Relaxed structures from a DFT study of one Ti atom on free-standing monolayer 1H-TaS2 with one S vacancy in the upper face

They can include metastable forms and reference structures, such as a clean host or a free molecule. Learned potentials proposed many of the starting structures, and made any amorphous part.

A slab (S31Ta16Ti, net moment 2 μB), relaxed in rev-vdW-DF2:
48
Lattice="13.3021 0 0 -6.6511 11.52 0 0 0 17" pbc="T T F"
S 13.262 0.023 6.636
S 9.949 0.013 6.736
S 1.676 2.917 6.739
S 11.614 2.897 6.736
S 4.963 8.61 6.74
S 4.977 2.892 6.826
S 8.299 2.888 6.786
S -3.327 5.765 6.814
S -0.007 5.771 6.802
S 3.33 5.757 6.847
S 6.635 5.764 6.826
S -4.973 8.636 6.788
S -1.68 8.65 6.809
S 1.649 8.64 6.801
S -3.315 11.509 6.788
S -0.005 11.518 6.814
Ta 1.592 0.93 8.201
Ta 11.622 0.97 8.238
Ta 6.642 9.676 8.201
Ta -0.019 3.8 8.315
Ta 3.35 9.635 8.315
Ta 5.01 0.97 8.364
Ta 8.328 0.987 8.359
Ta 3.288 3.806 8.383
Ta 6.69 3.817 8.389
Ta 9.96 3.814 8.358
Ta -1.654 6.745 8.374
Ta 1.629 6.74 8.384
Ta 8.316 6.696 8.364
Ta 4.998 6.769 8.383
Ta -3.337 9.606 8.38
Ta -0.018 9.58 8.374
S 6.668 0.007 9.922
S 10.053 0.013 9.878
S 3.302 0.076 9.946
S 1.578 2.774 9.888
S 11.666 2.807 9.878
S 4.976 2.889 9.937
S -0.009 5.719 9.921
S 9.979 5.741 9.922
S 3.324 5.761 9.932
S 6.637 5.765 9.937
S 8.236 8.622 9.946
S 1.694 8.668 9.921
S 5.037 8.766 9.888
S 8.324 2.874 9.954
S -1.696 8.659 9.957
Ti -5.483 10.845 10.364

A slab (S31Ta16Ti, net moment 2 μB), relaxed in rev-vdW-DF2:
48
Lattice="13.3021 0 0 -6.6511 11.52 0 0 0 17" pbc="T T F"
S 0.021 0.015 6.637
S 3.328 0 6.729
S 1.661 2.886 6.727
S 11.61 2.911 6.739
S 8.322 8.602 6.742
S 4.98 2.883 6.795
S 8.299 2.885 6.822
S -0.006 5.764 6.798
S 3.309 5.755 6.815
S 6.637 5.757 6.82
S 9.958 5.751 6.848
S -1.662 8.632 6.799
S 1.661 8.639 6.814
S 4.953 8.627 6.784
S -0.016 11.512 6.819
S 3.292 11.497 6.786
Ta 11.685 0.922 8.196
Ta 1.671 0.964 8.235
Ta 6.639 9.665 8.197
Ta 0.01 3.804 8.315
Ta -3.351 9.62 8.313
Ta 4.94 0.972 8.357
Ta 8.284 0.967 8.364
Ta 3.302 3.799 8.361
Ta 6.604 3.818 8.387
Ta 9.995 3.79 8.38
Ta -1.639 6.727 8.381
Ta 1.653 6.733 8.376
Ta 4.969 6.695 8.367
Ta 8.285 6.747 8.379
Ta 0.002 9.583 8.375
Ta 3.325 9.596 8.383
S 3.223 0.002 9.882
S 6.615 0.002 9.917
S 9.981 0.073 9.944
S -1.596 2.769 9.882
S 1.611 2.794 9.887
S 4.958 2.869 9.944
S 8.301 2.884 9.936
S -0.008 5.711 9.924
S 3.305 5.731 9.926
S 6.64 5.758 9.939
S 9.962 5.754 9.925
S -1.71 8.659 9.921
S -5.054 8.755 9.876
S 1.678 8.65 9.958
S 5.054 8.612 9.95
Ti 5.458 10.838 10.363

A slab (S31Ta16Ti, net moment 2 μB), relaxed in rev-vdW-DF2:
48
Lattice="13.3021 0 0 -6.6511 11.52 0 0 0 17" pbc="T T F"
Ti -5.143 10.649 6.553
S 3.496 0.054 7.111
S 8.352 8.465 7.111
S 9.929 0.014 7.244
S 1.661 2.892 7.169
S 8.306 2.884 7.238
S 11.603 2.915 7.244
S -0.008 5.739 7.244
S 3.343 5.75 7.247
S -1.634 8.623 7.186
S 4.977 8.635 7.169
S 1.677 8.658 7.244
S 6.691 0.03 7.26
S 5.014 2.908 7.252
S 6.64 5.724 7.252
S 9.971 5.71 7.26
S 13.169 0.077 7.765
Ta -3.281 9.574 8.721
Ta 1.874 1.045 8.76
Ta 5.016 0.986 8.812
Ta 8.321 1.031 8.846
Ta 0.015 3.809 8.799
Ta 3.308 3.809 8.794
Ta 6.684 3.821 8.833
Ta 9.919 3.798 8.846
Ta -1.689 6.731 8.794
Ta 1.657 6.723 8.787
Ta 8.305 6.683 8.812
Ta 5.006 6.75 8.793
Ta 6.683 9.375 8.76
Ta -0.023 9.617 8.794
Ta 3.36 9.603 8.799
Ta 11.379 1.11 8.877
S -0.005 5.755 10.344
S 3.34 5.752 10.336
S 1.665 8.647 10.344
S -4.971 8.662 10.345
S -1.685 8.653 10.34
S -3.336 11.494 10.345
S 1.637 2.842 10.375
S -1.641 2.923 10.44
S 4.975 2.887 10.374
S 8.292 2.892 10.447
S -3.328 5.768 10.377
S 6.638 5.768 10.374
S 5.008 8.681 10.375
S -0.008 11.518 10.377
S 3.299 11.479 10.44

A slab (S31Ta16Ti, net moment 2 μB), relaxed in rev-vdW-DF2:
48
Lattice="13.3021 0 0 -6.6511 11.52 0 0 0 17" pbc="T T F"
Ti -5.176 10.674 6.567
S 3.468 0.083 7.097
S 8.318 8.483 7.096
S 9.897 0.036 7.23
S 6.659 0.056 7.244
S 1.632 2.918 7.154
S 4.981 2.936 7.24
S 8.273 2.908 7.223
S 11.573 2.939 7.23
S 6.604 5.747 7.24
S 9.937 5.733 7.244
S -0.041 5.762 7.229
S 3.311 5.773 7.232
S -1.668 8.648 7.167
S 1.644 8.682 7.229
S 4.944 8.655 7.155
S 13.144 0.096 7.827
Ta -3.318 9.601 8.702
Ta 4.985 1.013 8.797
Ta 1.859 1.082 8.753
Ta 8.289 1.055 8.831
Ta -0.015 3.835 8.785
Ta 3.273 3.838 8.782
Ta 6.654 3.844 8.819
Ta 9.886 3.821 8.831
Ta 1.625 6.747 8.772
Ta 8.271 6.704 8.797
Ta -1.724 6.756 8.776
Ta 4.968 6.773 8.782
Ta 6.649 9.376 8.753
Ta -0.057 9.642 8.776
Ta 3.326 9.622 8.785
Ta 11.327 1.146 8.87
S -0.04 5.781 10.327
S 3.306 5.776 10.325
S -5 8.682 10.336
S -1.719 8.678 10.32
S 1.629 8.671 10.327
S -3.363 11.517 10.335
S 6.611 0.021 10.36
S 1.604 2.872 10.368
S 4.943 2.913 10.36
S 8.26 2.916 10.433
S -1.673 2.954 10.431
S 6.605 5.791 10.36
S 9.943 5.792 10.361
S 4.971 8.702 10.367
S 3.262 11.499 10.431

A slab (S31Ta16Ti, net moment 2 μB), relaxed in rev-vdW-DF2:
48
Lattice="13.3021 0 0 -6.6511 11.52 0 0 0 17" pbc="T T F"
Ti 4.982 10.563 6.465
S 0.147 0.085 7.182
S 9.809 0.105 7.213
S 11.621 2.905 7.242
S 4.999 8.45 7.211
S 8.325 8.615 7.246
S 3.346 0.046 7.347
S 6.608 0.035 7.331
S 1.711 2.877 7.344
S 3.337 5.712 7.322
S 9.953 5.749 7.303
S 0.01 5.775 7.322
S -1.647 8.644 7.325
S 1.632 8.621 7.273
S 4.969 2.876 7.385
S 8.281 2.909 7.38
S 6.654 5.73 7.378
Ta 11.662 0.966 8.728
Ta 6.672 9.62 8.734
Ta -0.002 3.813 8.848
Ta 3.311 9.59 8.793
Ta 1.625 0.937 8.879
Ta 8.239 0.976 8.93
Ta 9.989 3.849 8.89
Ta -1.697 6.699 8.871
Ta 1.713 6.709 8.872
Ta 4.961 6.653 8.931
Ta 8.336 6.72 8.893
Ta -3.35 9.608 8.852
Ta 0.024 9.643 8.874
Ta 5.015 0.985 8.952
Ta 6.615 3.826 8.975
Ta 3.345 3.867 8.95
S 5.033 8.729 10.333
S 3.424 11.516 10.328
S 1.617 2.823 10.448
S 11.682 2.779 10.384
S 0.007 5.758 10.411
S -1.662 8.648 10.413
S 1.69 8.654 10.405
S 8.246 8.728 10.389
S -3.4 11.511 10.45
S 4.955 2.871 10.535
S 8.349 2.882 10.48
S -3.326 5.762 10.47
S 3.309 5.782 10.515
S 6.664 5.8 10.486
S 0.003 11.498 10.508

A slab (S31Ta16Ti, net moment 2 μB), relaxed in rev-vdW-DF2:
48
Lattice="13.3021 0 0 -6.6511 11.52 0 0 0 17" pbc="T T F"
S -0.999 3.148 6.139
S 1.914 2.906 6.965
S -0.026 5.881 7.134
S -3.141 11.468 7.057
S -1.64 8.607 7.233
S 4.889 8.593 7.215
S 8.357 8.552 7.158
S 5.169 2.891 7.263
S 3.416 5.77 7.257
S 1.631 8.593 7.283
S 6.677 5.723 7.363
S 0.118 11.515 7.363
S 8.577 2.766 7.451
S 9.949 5.634 7.476
Ta 10.959 2.076 7.607
S 3.338 11.412 7.634
S 13.123 0.2 7.933
Ta 0.103 3.791 8.355
Ta 1.981 1.025 8.511
Ta 6.652 9.418 8.61
Ta 3.409 3.813 8.748
Ta -3.335 9.594 8.734
Ta 5.038 0.974 8.81
Ta 1.681 6.636 8.783
Ta -1.676 6.751 8.836
Ta 6.715 3.815 8.933
Ta 8.272 6.729 8.927
Ta 5.004 6.778 8.874
Ta -0.049 9.552 8.866
Ta 3.18 9.401 8.966
Ta 8.246 0.863 9.116
Ta 9.745 3.931 9.34
Ti 11.439 0.19 9.686
S 11.744 2.614 9.877
S 1.595 2.812 10.113
S -0.06 5.526 10.198
S -5.035 8.78 10.332
S -3.404 11.518 10.278
S 4.97 2.865 10.394
S 3.319 5.689 10.367
S -1.731 8.642 10.392
S 6.613 5.79 10.468
S 1.536 8.438 10.458
S 5.086 8.91 10.453
S -0.166 11.44 10.491
S -3.307 5.935 10.603
S 8.201 2.802 10.722
S 2.928 11.234 10.861

A slab (S31Ta16Ti, net moment 2 μB), relaxed in rev-vdW-DF2:
48
Lattice="13.3021 0 0 -6.6511 11.52 0 0 0 17" pbc="T T F"
S 9.847 0.768 6.139
S -1.549 3.353 6.773
S 8.184 3.141 6.983
S -0.023 11.468 7.024
S 1.753 2.917 7.111
S -3.285 11.494 7.11
S 4.976 2.897 7.197
S -3.363 5.927 7.198
S 0.084 5.885 7.249
S -1.659 8.652 7.224
Ti 3.188 10.302 7.239
S 3.379 5.769 7.337
S 6.587 5.84 7.263
S 8.263 8.661 7.31
S 1.712 8.543 7.489
S 4.908 8.668 7.511
Ta 11.37 1.375 7.931
S 6.576 11.417 8.03
Ta 8.32 1.113 8.341
Ta 0.076 3.862 8.642
Ta 9.916 3.886 8.558
Ta 5.038 0.936 8.691
Ta 1.886 1.057 8.656
Ta 6.659 3.869 8.747
Ta 3.344 3.818 8.817
Ta -1.643 6.745 8.795
Ta -3.302 9.645 8.788
Ta -0.055 9.645 8.803
Ta 8.25 6.702 8.852
Ta 1.719 6.565 8.978
Ta 5.006 6.644 8.987
Ta 6.733 9.265 9.082
S 3.471 11.378 9.415
Ta 3.32 8.969 9.56
S 11.644 2.717 9.945
S 8.398 2.809 10.139
S 6.851 0.104 10.17
S 3.372 0.036 10.307
S 1.601 2.788 10.299
S 5.041 2.796 10.301
S 10.004 5.67 10.281
S -0.074 5.625 10.373
S -1.67 8.66 10.355
S 3.362 5.596 10.532
S 6.72 5.635 10.454
S -4.795 8.617 10.516
S 1.361 8.533 10.692
S 5.236 8.487 10.861

A slab (S31Ta16Ti, net moment 2 μB), relaxed in rev-vdW-DF2:
48
Lattice="13.3021 0 0 -6.6511 11.52 0 0 0 17" pbc="T T F"
S -1.115 3.186 6.239
S 9.48 0.515 6.272
S 1.841 2.81 7.065
S 0.036 5.942 7.21
S -0.133 11.385 7.163
S -3.27 11.462 7.162
S 5.063 2.88 7.264
S 3.413 5.747 7.331
S -1.669 8.599 7.304
S 8.309 8.556 7.325
S 8.651 3.078 7.447
S 6.717 5.711 7.438
S 5.015 8.488 7.51
S 1.881 8.774 7.515
Ti 4.157 10.637 7.467
Ta 10.916 1.994 7.626
S -3.285 5.7 7.602
S 12.877 0.208 8.148
Ta 0.156 3.869 8.438
Ta 8.055 0.958 8.579
Ta 1.81 0.911 8.655
Ta 4.992 0.952 8.809
Ta 3.347 3.793 8.808
Ta -3.334 9.62 8.85
Ta 6.656 3.726 8.929
Ta 1.734 6.621 8.893
Ta -0.028 9.544 8.873
Ta 6.77 9.459 8.895
Ta 5.04 6.568 9.03
Ta 8.302 6.731 9.042
Ta -1.611 6.804 8.959
Ta 9.7 4.047 9.502
Ta 3.373 9.066 9.53
S 3.373 11.466 9.6
S 11.669 2.775 9.806
S 1.529 2.76 10.205
S 0.004 5.552 10.311
S 0.028 11.477 10.347
S 3.276 0.025 10.367
S 4.936 2.809 10.426
S 3.298 5.599 10.498
S -4.939 8.728 10.525
S -1.675 8.701 10.481
S 8.2 2.639 10.604
S 6.699 5.619 10.573
S 1.432 8.46 10.668
S -3.256 5.99 10.759
S 5.274 8.509 10.761

A slab (S31Ta16Ti, net moment 2 μB), relaxed in rev-vdW-DF2:
48
Lattice="13.3021 0 0 -6.6511 11.52 0 0 0 17" pbc="T T F"
S 3.041 11.306 6.145
S 8.086 2.762 6.22
S -3.266 5.926 6.327
S 6.593 5.724 6.409
S -4.938 8.623 6.385
S 4.917 8.551 6.375
S 4.912 2.849 6.512
S 1.594 8.49 6.508
S -1.649 8.621 6.521
S -0.111 11.446 6.477
S -3.304 11.512 6.542
S 3.271 5.677 6.6
S 1.566 2.908 6.789
S -0.015 5.556 6.793
S -6.449 11.511 7.067
S -1.609 2.868 7.23
Ti 11.345 0.582 7.421
Ta 9.591 3.962 7.569
Ta 8.247 0.868 7.896
Ta 6.636 9.284 7.926
Ta 6.607 3.822 7.989
Ta 5.038 6.696 8.049
Ta 8.237 6.717 7.958
Ta 3.265 9.506 7.966
Ta 5.006 0.967 8.12
Ta -1.662 6.75 8.108
Ta -3.308 9.562 8.08
Ta 0.011 9.563 8.089
Ta 2.009 1.038 8.246
Ta 3.387 3.788 8.194
Ta 1.694 6.695 8.194
Ta 0.103 3.82 8.679
S 10.149 0.009 9.437
Ta 10.711 2.335 9.474
S 8.353 2.834 9.511
S 9.948 5.635 9.452
S 6.746 -0.001 9.605
S 6.683 5.721 9.578
S 8.286 8.609 9.595
S 4.976 8.663 9.581
S 5.113 2.868 9.687
S 3.4 5.76 9.696
S -1.662 8.638 9.674
S 1.706 8.668 9.665
S -3.226 11.4 9.777
S -0.026 5.917 9.851
S 1.916 2.788 9.952
S -0.945 3.079 10.854

A slab (S31Ta16Ti, net moment 2 μB), relaxed in rev-vdW-DF2:
48
Lattice="13.3021 0 0 -6.6511 11.52 0 0 0 17" pbc="T T F"
S 2.924 11.232 6.138
S 8.205 2.803 6.284
S -3.307 5.934 6.401
S 6.614 5.79 6.535
S 1.534 8.437 6.543
S 5.088 8.912 6.548
S -0.168 11.44 6.511
S 4.972 2.865 6.61
S 3.32 5.688 6.636
S -1.733 8.643 6.61
S 3.246 -0.001 6.726
S -5.035 8.781 6.671
S -0.06 5.526 6.803
S 1.596 2.811 6.89
S 11.744 2.609 7.12
Ti 11.44 0.182 7.308
Ta 9.75 3.932 7.667
Ta 8.246 0.863 7.885
Ta 3.181 9.397 8.034
Ta 6.718 3.815 8.071
Ta 8.272 6.73 8.076
Ta 5.004 6.779 8.128
Ta -0.05 9.552 8.137
Ta 5.037 0.974 8.194
Ta 1.681 6.635 8.218
Ta -1.676 6.751 8.167
Ta 3.409 3.813 8.255
Ta -3.335 9.595 8.269
Ta 6.652 9.422 8.392
Ta 1.977 1.024 8.495
Ta 0.102 3.79 8.645
S 13.116 0.205 9.073
Ta 10.97 2.069 9.393
S 3.337 11.409 9.362
S 9.948 5.636 9.528
S 8.585 2.764 9.554
S 6.677 5.724 9.639
S 0.118 11.514 9.639
S 5.17 2.892 9.74
S 3.416 5.77 9.745
S 1.631 8.592 9.718
S -1.64 8.608 9.771
S 4.889 8.594 9.786
S 8.356 8.554 9.845
S -0.026 5.881 9.867
S -3.141 11.469 9.946
S 1.913 2.906 10.038
S -1 3.152 10.862

A slab (S31Ta16Ti, net moment 2 μB), relaxed in rev-vdW-DF2:
48
Lattice="13.3021 0 0 -6.6511 11.52 0 0 0 17" pbc="T T F"
Ti 5.146 10.666 6.552
S 9.812 0.068 7.115
S 4.964 8.479 7.108
S 3.386 0.018 7.24
S -1.655 2.898 7.168
S 1.706 2.921 7.241
S 5.003 2.888 7.233
S 0.016 5.749 7.247
S 9.97 5.755 7.247
S -4.966 8.645 7.166
S 1.643 8.635 7.183
S -1.663 8.666 7.236
S 6.619 0.036 7.257
S 8.298 2.919 7.253
S 3.34 5.718 7.26
S 6.675 5.732 7.256
S 0.145 0.083 7.753
Ta 3.291 9.581 8.718
Ta 4.99 1.032 8.844
Ta 8.287 1.001 8.811
Ta 11.441 1.052 8.761
Ta -0.005 3.817 8.796
Ta 3.39 3.803 8.844
Ta 6.613 3.819 8.831
Ta 10.003 3.82 8.796
Ta -1.658 6.746 8.788
Ta 1.7 6.744 8.792
Ta 5.009 6.694 8.81
Ta 8.311 6.765 8.794
Ta 6.632 9.382 8.759
Ta -3.343 9.599 8.8
Ta 0.025 9.624 8.793
Ta 1.938 1.109 8.873
S 0.014 5.763 10.337
S 9.976 5.758 10.338
S 1.694 8.667 10.337
S 4.98 8.673 10.342
S 3.339 11.506 10.337
S 6.665 0.005 10.377
S -1.621 2.848 10.374
S 1.648 2.928 10.434
S 5.017 2.897 10.448
S 8.336 2.898 10.372
S 3.336 5.775 10.372
S 6.675 5.776 10.367
S -4.998 8.692 10.378
S -1.651 8.655 10.353
S -3.292 11.484 10.442

A slab (S31Ta16Ti, net moment 2 μB), relaxed in rev-vdW-DF2:
48
Lattice="13.3021 0 0 -6.6511 11.52 0 0 0 17" pbc="T T F"
S 5.038 2.892 6.547
S -1.601 2.84 6.624
S 1.669 2.92 6.561
S 8.357 2.891 6.623
S 3.357 5.769 6.623
S 6.695 5.771 6.628
S -1.632 8.65 6.641
S -4.979 8.688 6.619
S -3.273 11.48 6.554
S 0.035 11.519 6.617
S -3.306 5.752 6.659
S 0.034 5.756 6.656
S 1.715 8.661 6.655
S 5.002 8.67 6.654
S 3.362 11.501 6.659
Ta 5.011 1.026 8.149
Ta 1.953 1.1 8.124
Ta 8.309 0.995 8.184
Ta 11.466 1.041 8.239
Ta 0.017 3.811 8.199
Ta 3.41 3.798 8.15
Ta 6.635 3.814 8.164
Ta 10.022 3.813 8.2
Ta -1.635 6.742 8.207
Ta 1.719 6.739 8.201
Ta 5.03 6.69 8.185
Ta 8.329 6.759 8.202
Ta 6.652 9.383 8.239
Ta -3.322 9.595 8.194
Ta 0.046 9.617 8.2
Ta 3.311 9.575 8.275
S 0.168 0.079 9.262
S 6.64 0.029 9.737
S 8.319 2.912 9.743
S -3.31 5.75 9.748
S 0.037 5.743 9.747
S 3.36 5.713 9.733
S 6.695 5.727 9.74
S 3.407 0.013 9.754
S -1.633 2.892 9.827
S 1.728 2.915 9.754
S 5.024 2.882 9.76
S -4.945 8.641 9.829
S 1.663 8.63 9.811
S -1.643 8.661 9.759
S 9.834 0.06 9.882
S 4.984 8.474 9.888
Ti 5.167 10.66 10.453
